Relaxed surfaces of Ni13ZnGe8 (P3121)

Miller indices refer to the conventional cell with roughly a = 7.9 Å, c = 15.2 Å. A slab's termination, or an adsorbate's site, needn't be the most stable one. Unless it was free, the lattice is the bulk crystal's, which may come from another functional.

A (01-13) slab (72 Ge, 117 Ni and 9 Zn atoms), relaxed in r2SCAN with the first 74 atoms held:
198
Lattice="7.8018 0 0 -3.9009 25.2537 0 0 0 26.0474" pbc="T T F"
Ge 5.839 11.307 11.02
Ge -1.969 19.816 10.997
Ni 0.046 7.325 11.133
Ni 3.858 7.385 11.105
Ge 1.935 11.616 11.136
Ge 1.957 20.047 11.145
Ge 1.735 3.305 11.239
Ni 0.053 15.781 11.189
Ni 3.818 15.795 11.171
Ni 0.037 24.276 11.219
Ge 6.134 3.265 11.299
Ni 0.034 1.497 11.54
Zn 3.925 1.497 11.54
Ni 1.978 5.714 11.537
Ni 5.886 5.658 11.504
Ni -0.02 9.887 11.521
Ni 3.884 9.892 11.522
Ni 1.94 14.107 11.518
Ni -1.923 22.534 11.543
Ni -1.961 14.141 11.561
Ni -0.017 18.357 11.557
Ni 3.881 18.362 11.558
Ni 1.985 22.59 11.576
Ge -2.166 24.943 11.841
Ge 2.233 24.984 11.781
Ni 3.938 3.972 11.861
Ge 5.858 8.201 11.934
Ni -0.083 12.454 11.908
Ni 3.954 12.468 11.891
Ge -1.966 16.632 11.944
Ni 3.947 20.923 11.946
Ni -0.043 20.863 11.975
Ge 1.932 8.432 12.082
Ge 1.938 16.941 12.06
Ge 0.029 5.673 13.003
Ni 2.005 1.695 13.132
Ge 3.91 5.901 13.144
Ni 5.82 1.627 13.182
Ni 5.83 10.119 13.237
Ge 0.233 14.409 13.235
Ge 3.644 14.408 13.238
Ni -1.962 18.59 13.176
Ge 3.631 22.829 13.327
Ge 0.228 22.867 13.268
Ni -0.018 8.396 13.547
Ni 1.931 12.601 13.532
Zn 5.839 12.61 13.542
Ni 3.874 25.216 13.527
Ni 3.883 0.022 13.562
Ni 1.99 4.211 13.553
Ni 5.891 4.207 13.556
Ni 3.874 8.456 13.583
Ni 0.055 16.836 13.555
Ni 3.832 16.836 13.555
Zn -1.963 21.062 13.567
Ni 1.931 21.071 13.577
Ge 0.228 10.805 13.841
Ge 3.631 10.842 13.783
Ni 1.919 6.791 13.928
Ni -1.962 15.082 13.933
Ge 0.233 19.262 13.875
Ge 3.644 19.263 13.872
Ni -1.972 23.553 13.873
Ge 0.009 2.517 13.965
Ni 5.906 6.723 13.978
Ge 3.93 2.744 14.107
Ge 1.938 16.73 15.05
Ge 1.932 25.24 15.027
Ni -0.043 12.808 15.135
Ge 1.957 0.216 15.175
Ni 3.947 12.749 15.163
Ge -1.966 17.04 15.166
Ni -0.083 21.218 15.201
Ni 3.954 21.204 15.219
Ge 1.941 6.141 7.063
Ge 5.846 5.888 7.202
Ge 1.935 11.876 7.225
Ge -1.957 14.671 7.196
Ge -1.631 23.173 7.234
Ge 1.695 23.15 7.211
Ni -0.079 1.912 7.279
Ni 0.218 10.35 7.411
Ni 3.664 10.363 7.397
Ge 5.844 11.2 7.365
Ni 3.956 18.807 7.372
Zn 3.932 21.231 7.411
Ni 3.968 1.87 7.524
Ge 1.953 2.891 7.466
Ni 0.055 4.564 7.502
Ni 3.844 4.557 7.545
Ge -1.601 19.572 7.527
Ni 5.911 0.204 7.591
Ni 1.922 0.286 7.607
Ni -0.352 12.905 7.628
Ni 4.239 12.903 7.626
Ni -1.991 17.147 7.643
Ge 1.727 19.615 7.626
Ni 0.023 21.455 7.571
Ni 1.945 8.602 7.693
Ni 5.839 8.859 7.684
Ni 1.998 17.211 7.739
Ge 5.855 3.104 7.767
Ni -0.07 7.041 7.836
Ni 3.949 7.013 7.862
Ni 3.937 23.591 7.936
Ni 0.069 15.39 8.061
Ni 3.827 15.4 8.064
Ge 3.919 0.033 8.867
Ge 0.029 0.433 9.055
Ni 1.94 13.237 9.066
Ge -0.176 17.475 9.063
Ni -2.011 21.447 9.08
Ni 2.027 21.535 9.087
Ni 1.937 4.548 9.226
Ge -0.191 8.967 9.192
Ge 4.059 8.974 9.175
Ge 4.091 17.441 9.233
Zn 1.937 7.081 9.538
Ni 5.841 7.202 9.544
Ni -0.028 19.842 9.507
Ni -0.076 3.055 9.578
Ni 3.993 3.068 9.599
Ni 0.004 11.46 9.606
Ni 3.872 11.457 9.604
Zn 1.935 15.616 9.555
Ni 3.871 19.903 9.615
Ni -1.948 24.025 9.597
Ni 2.011 24.024 9.596
Ge -0.251 5.426 9.735
Ni -1.948 15.752 9.658
Ge 4.115 5.424 9.801
Ge -0.277 13.831 9.833
Ge 4.164 13.835 9.82
Ni 2.046 1.335 9.924
Ni 5.806 1.349 9.856
Ni 1.935 9.637 9.942
Ni 1.922 18.168 9.917
Ge -0.003 22.352 9.899
Ge 3.934 22.542 10.096
Ni 0.028 4.409 15.235
Ge 2.197 8.678 15.333
Ge 5.64 8.693 15.275
Ni 5.886 2.641 15.485
Ni 2.027 11.054 15.511
Ni 5.809 11.077 15.497
Ni 0.001 15.342 15.503
Ni 3.859 15.326 15.481
Ni 1.935 19.54 15.515
Ni -0.006 23.762 15.516
Ni 3.881 23.776 15.532
Ni 2.003 2.721 15.616
Ni 3.9 6.896 15.551
Zn 0.041 6.963 15.578
Ni -1.959 19.531 15.574
Ge 2.198 5.115 15.834
Ge 5.662 5.123 15.901
Ni 0.013 9.53 15.853
Ni 0.073 17.911 15.949
Ni 3.802 17.917 15.94
Ni -0.06 1.026 16.034
Ni 3.975 1.076 16.002
Ge 1.949 13.654 16.045
Ge 1.938 22.114 16.03
Ge -1.954 14.022 16.206
Ge -1.963 22.325 16.269
Ni 5.833 7.123 17.162
Ni 1.931 15.704 17.218
Ni 1.935 24.208 17.164
Ni 1.986 7.005 17.313
Ge 3.894 11.029 17.31
Ge -0.301 19.846 17.417
Ge 4.186 19.837 17.434
Ni 1.947 1.073 17.544
Ge 0.293 2.978 17.489
Ni 3.864 5.242 17.466
Ni -0.066 5.415 17.505
Ni 5.872 9.573 17.523
Ni 0.03 13.808 17.477
Ni 3.867 13.873 17.48
Ni -1.963 17.877 17.471
Ni 0.048 22.271 17.484
Ni 3.832 22.27 17.486
Ge 3.619 2.858 17.647
Ni 1.918 9.519 17.559
Ge 0.001 11.188 17.606
Ni 5.796 12.228 17.617
Zn 5.863 1.298 17.723
Ni 5.849 3.7 17.708
Zn 1.94 18.103 17.665
Ni 2.016 12.188 17.834
Ge -0.305 16.187 17.842
Ge 4.162 16.218 17.838
Ni 1.944 20.536 17.785
Ge 3.904 8.191 17.856
Ge -3.622 24.612 17.885
Ge -0.299 24.624 17.864
Ge -0.009 8.045 18.026
Ge 1.897 5.068 18.746

A (10-10) slab (48 Ge, 78 Ni and 6 Zn atoms), relaxed in r2SCAN with the first 48 atoms held:
132
Lattice="7.8018 0 0 0 15.0626 0 0 0 26.6862" pbc="T T F"
Ge 1.932 6.211 10.798
Ge 5.839 11.305 10.858
Ni 3.874 0 11.617
Ni 7.784 5.014 11.643
Ni 3.884 7.531 11.636
Ni 7.782 7.529 11.631
Ni 7.784 0.007 11.687
Zn 0.024 2.51 11.665
Ni 3.935 2.51 11.665
Ni 3.874 5.021 11.712
Ni 3.955 10.042 11.665
Ni 7.733 10.042 11.665
Ni 3.884 12.552 11.694
Ni 7.782 12.555 11.699
Ge 5.839 8.779 12.472
Ge 1.932 13.872 12.532
Ni 1.919 1.27 12.748
Ni 5.906 1.35 12.773
Ni 5.83 6.291 12.84
Ge 1.935 8.87 12.789
Ni 1.939 11.392 12.847
Ge 5.858 13.891 12.805
Ge 2.233 3.758 12.94
Ge 5.636 3.83 12.936
Ge 3.631 6.284 13.747
Ni 0.037 3.729 13.843
Ge 0.228 6.215 13.752
Ge 4.134 11.232 13.803
Ge 7.545 11.235 13.802
Ge 3.91 1.172 13.93
Ni 7.719 8.75 13.922
Ni 3.954 8.772 13.923
Ni 3.858 13.712 13.955
Ni 0.046 13.771 13.986
Ge 0.029 1.194 14.197
Ni 1.99 2.508 15.042
Ni 5.891 2.513 15.044
Ni 1.985 5.021 14.983
Ni 5.879 5.028 15.047
Ni 1.931 7.534 15.008
Zn 5.839 7.531 15.022
Ni 1.94 10.049 15.017
Ni 1.978 15.056 15.039
Ni 5.886 0 15.103
Ni 5.841 10.035 15.069
Ni 5.832 12.55 15.077
Zn 1.938 12.552 15.064
Ge 3.93 3.827 15.889
Ge 7.382 6.493 6.946
Ge 4.041 6.148 7.048
Ge 0.214 11.222 7.035
Ge 3.735 11.183 7.075
Ge 0.028 0.984 7.195
Ni 3.945 8.697 7.244
Ni 3.981 3.664 7.278
Ni 7.723 8.86 7.275
Ni 0.1 13.634 7.308
Ni 3.842 13.782 7.345
Ge 3.95 1.2 7.438
Zn 1.903 7.519 7.943
Zn 5.841 12.559 7.993
Ni 2.007 2.454 8.244
Ni 5.886 5.049 8.24
Ni 5.929 2.466 8.253
Ni 2.088 5.017 8.322
Ni 1.959 10.014 8.284
Ni 5.81 10.073 8.264
Ni 5.88 15.041 8.273
Ni 5.825 7.568 8.404
Ni 1.966 12.51 8.371
Ni 1.974 15.041 8.387
Ge 0.065 3.818 8.759
Ni 0.105 6.303 9.322
Ni 3.834 6.432 9.426
Ni 7.686 11.36 9.415
Ni 0.054 1.316 9.533
Ge 3.915 3.883 9.485
Ge 7.546 8.849 9.543
Ge 4.082 8.883 9.524
Ni 3.98 11.338 9.451
Ge 3.644 13.785 9.605
Ge 0.227 13.868 9.588
Ge 5.631 1.194 10.353
Ge 2.261 1.296 10.362
Ni 5.986 3.654 10.519
Ge 5.886 6.147 10.492
Ni 1.923 8.645 10.469
Ge 1.923 11.175 10.515
Ni 5.839 13.77 10.487
Ni 1.843 3.739 10.576
Ni 4.023 6.323 16.091
Ni 3.943 1.34 16.246
Ge 7.793 3.913 16.184
Ni 7.676 6.412 16.183
Ni 0.112 11.331 16.188
Ni 3.754 11.349 16.181
Ge 0.254 8.863 16.34
Ge 3.609 8.871 16.323
Ge 7.504 13.768 16.367
Ge 4.146 13.877 16.357
Ge 1.766 1.168 17.131
Ge 6.131 1.295 17.107
Ge 1.958 6.171 17.183
Ni 5.822 8.599 17.178
Ge 5.828 11.132 17.237
Ni 1.926 13.78 17.193
Ni 2.031 3.605 17.269
Ni 5.766 3.779 17.334
Ge 5.793 6.208 17.923
Ge 1.941 11.38 17.928
Ni -0.001 0.018 18.336
Ni 0.023 2.509 18.277
Ni 3.868 0.042 18.443
Ni 3.785 5.012 18.354
Ni 3.834 7.554 18.365
Ni 0.044 10.04 18.426
Ni 3.837 10.037 18.429
Ni 3.911 12.622 18.42
Ni 7.77 4.995 18.463
Ni 7.715 7.558 18.482
Ni 7.786 12.627 18.498
Zn 3.957 2.535 18.732
Ge 1.918 8.671 19.181
Ge 5.822 13.869 19.305
Ni 5.913 1.197 19.363
Ni 1.886 1.459 19.412
Ni 1.892 6.287 19.398
Ni 5.833 11.463 19.429
Ge 5.846 9.07 19.512
Ge 1.941 14.092 19.545
Ge 6.239 3.574 19.715
Ge 1.818 3.898 19.661

A (01-12) slab (72 Ge, 117 Ni and 9 Zn atoms), relaxed in r2SCAN with the first 104 atoms held:
198
Lattice="7.8018 0 0 0 20.2358 0 0 0 29.8973" pbc="T T F"
Zn 1.938 7.848 11.187
Ni 5.832 7.841 11.175
Ge 4.134 9.673 11.244
Ge 7.545 9.671 11.247
Ni 1.978 17.972 11.204
Ni 5.886 18.02 11.247
Ni 3.938 19.743 11.233
Ni 3.858 16.248 11.294
Ni 0.046 16.312 11.279
Ge 6.134 0.089 11.925
Ge 1.735 0.037 11.976
Ni 0.034 1.869 12.041
Zn 3.925 1.869 12.041
Ni 3.955 11.987 12.041
Ni 7.733 11.987 12.041
Ni 1.939 13.781 12.019
Ge 1.735 3.7 12.106
Ni 1.939 10.192 12.063
Ge 6.134 3.648 12.157
Ni 3.938 4.23 12.849
Ni 5.886 5.953 12.834
Ni 0.046 7.661 12.803
Ni 3.858 7.725 12.787
Ge 4.134 14.301 12.838
Ge 7.545 14.302 12.835
Ni 1.978 6.001 12.878
Zn 1.938 16.125 12.895
Ni 5.832 16.132 12.906
Ge 7.532 17.905 13.011
Ge 4.129 17.954 12.961
Ge 5.839 11.585 13.485
Ni 2.005 1.745 13.64
Ni 3.883 0.02 13.729
Ni 5.82 1.668 13.675
Ni 3.884 10.098 13.696
Ni 7.782 10.093 13.694
Ge 1.935 11.865 13.66
Ni 1.929 18.506 13.691
Ni 7.775 20.204 13.682
Ge 5.858 8.36 13.763
Ge 1.932 8.556 13.953
Ge 0.029 5.67 14.306
Ge 3.91 5.865 14.49
Ni 1.94 14.23 14.531
Ni 0.053 15.936 14.541
Ni 3.818 15.953 14.527
Ge 0.009 2.385 14.621
Ni 1.99 4.127 14.554
Ni 5.891 4.122 14.557
Ni 3.954 12.549 14.57
Ni 7.719 12.532 14.584
Ni 5.841 14.255 14.58
Ge 3.93 2.58 14.805
Ge 5.833 19.929 15.158
Ge 1.957 20.125 15.349
Ni 1.919 6.581 15.436
Ni 7.784 8.229 15.382
Ni 3.874 8.281 15.429
Ni 5.83 9.979 15.421
Ni 3.881 18.392 15.417
Ni 7.785 18.387 15.415
Ni 5.906 6.504 15.471
Ge 5.836 16.62 15.451
Ge 1.938 16.9 15.626
Ge 3.631 10.58 16.1
Ni 5.879 2.248 16.234
Ge 0.228 10.531 16.15
Ni 1.931 12.353 16.205
Zn 5.839 12.36 16.216
Ni 7.759 0.524 16.324
Ni 3.947 0.588 16.308
Ni 1.985 2.296 16.277
Ni 0.037 4.019 16.262
Ge 0.233 14.185 16.273
Ge 3.644 14.183 16.276
Ge 5.636 4.549 17.005
Ge 2.233 4.601 16.954
Ni 5.84 18.293 17.049
Zn 0.024 6.381 17.07
Ni 3.935 6.381 17.07
Ge 5.636 8.212 17.135
Ni 5.84 14.704 17.092
Ni 0.055 16.499 17.07
Ni 3.832 16.499 17.07
Ge 2.233 8.16 17.186
Ni 3.947 12.173 17.832
Ni 7.759 12.237 17.817
Ni 1.931 0.409 17.936
Zn 5.839 0.401 17.924
Ni 0.037 8.742 17.878
Ni 1.985 10.465 17.864
Ni 5.879 10.513 17.907
Ge 0.233 18.813 17.867
Ge 3.644 18.814 17.864
Ge 0.228 2.23 17.99
Ge 3.631 2.181 18.04
Ge 1.938 16.097 18.514
Ni 5.83 2.782 18.72
Ni 3.874 4.48 18.712
Ni 1.919 6.18 18.705
Ni 5.906 6.257 18.67
Ni 3.881 14.605 18.723
Ni 7.785 14.61 18.725
Ge 5.836 16.377 18.69
Ni 0.002 7.779 7.229
Ni 3.869 7.795 7.247
Ni 5.843 9.317 7.229
Ge 0.298 10.031 7.603
Ge 3.587 10.04 7.604
Zn 5.851 11.654 7.763
Ni 1.939 11.818 7.993
Ge 0.259 13.509 7.959
Ge 3.607 13.527 7.96
Ni 5.831 1.758 8.153
Ni 0.035 3.102 8.151
Ni 3.783 3.085 8.181
Ge 1.935 7.11 8.327
Ge 1.917 4.319 8.393
Ge 5.832 7.195 8.381
Ge 5.815 4.111 8.677
Ni 3.953 5.646 8.736
Ni 7.687 5.647 8.716
Ni 5.836 13.87 8.7
Ni 5.893 17.379 8.749
Ni 3.927 15.74 8.808
Ni 7.769 15.708 8.803
Ni 1.911 17.309 8.844
Ge 0.01 1.048 9.243
Ge 3.853 0.998 9.177
Ge 3.89 18.316 9.275
Ni 1.95 9.759 9.518
Ni 7.722 11.44 9.507
Ni 3.969 11.451 9.494
Ge 0.01 18.356 9.521
Ni 0.007 8.038 9.601
Ni 3.86 7.999 9.633
Ni 5.837 9.782 9.625
Ni 1.908 19.886 9.648
Ni 5.893 19.865 9.572
Ge 1.947 15.332 10.029
Ni 1.928 2.158 10.126
Ge 5.849 15.616 10.254
Ni 3.96 3.781 10.446
Ni 1.931 5.453 10.44
Ge 1.943 12.128 10.411
Ni 3.911 13.853 10.443
Ni 5.848 2.007 10.505
Ni 7.74 3.829 10.481
Ni 7.756 13.866 10.464
Ge 5.842 12.36 10.59
Ge 4.146 6.048 11.115
Ge 7.522 6.095 11.062
Ni 7.798 4.509 18.695
Ge 1.912 12.898 18.879
Ge 5.854 13.069 19.085
Ge 3.912 10.181 19.311
Ni 1.959 18.587 19.386
Ni 2 8.628 19.502
Ni 5.862 8.639 19.51
Ge 7.758 10.379 19.53
Ni 0.037 17.068 19.549
Ni 3.83 16.978 19.619
Ni 5.826 18.781 19.589
Ge 3.912 6.877 19.719
Ni 3.788 0.092 19.835
Ni 0.107 0.064 19.877
Ge 0.017 7.197 19.932
Ni 7.787 2.589 20.325
Ni 3.836 12.626 20.273
Ni 3.929 2.589 20.378
Ge 1.953 4.091 20.443
Ge 5.851 1.055 20.497
Ni 1.972 10.95 20.457
Ni 5.752 11.005 20.513
Ge 1.95 1.275 20.643
Ge 5.86 4.202 20.674
Ni 7.676 12.841 20.682
Ni 2.022 14.424 20.689
Ni 0.063 5.187 21.043
Ni 5.828 6.732 21.139
Ni 3.843 5.097 21.214
Ni 1.999 6.804 21.166
Ni 3.938 8.672 21.214
Ge 4.166 15.116 21.203
Ge 7.713 15.269 21.164
Ni 5.858 16.849 21.171
Zn 1.964 16.891 21.321
Ge 4.136 18.525 21.432
Ge 7.556 18.524 21.459
Ni 1.951 19.357 21.617
Ge 6.16 8.926 22.006
Ge 1.708 8.974 22.025
Ni 0 10.642 21.98
Zn 3.839 10.837 22.215
Ge 1.699 12.473 22.268
Ni 6.003 14.426 22.281
Ge 6.063 12.193 22.585
Ni 3.868 13.206 22.611
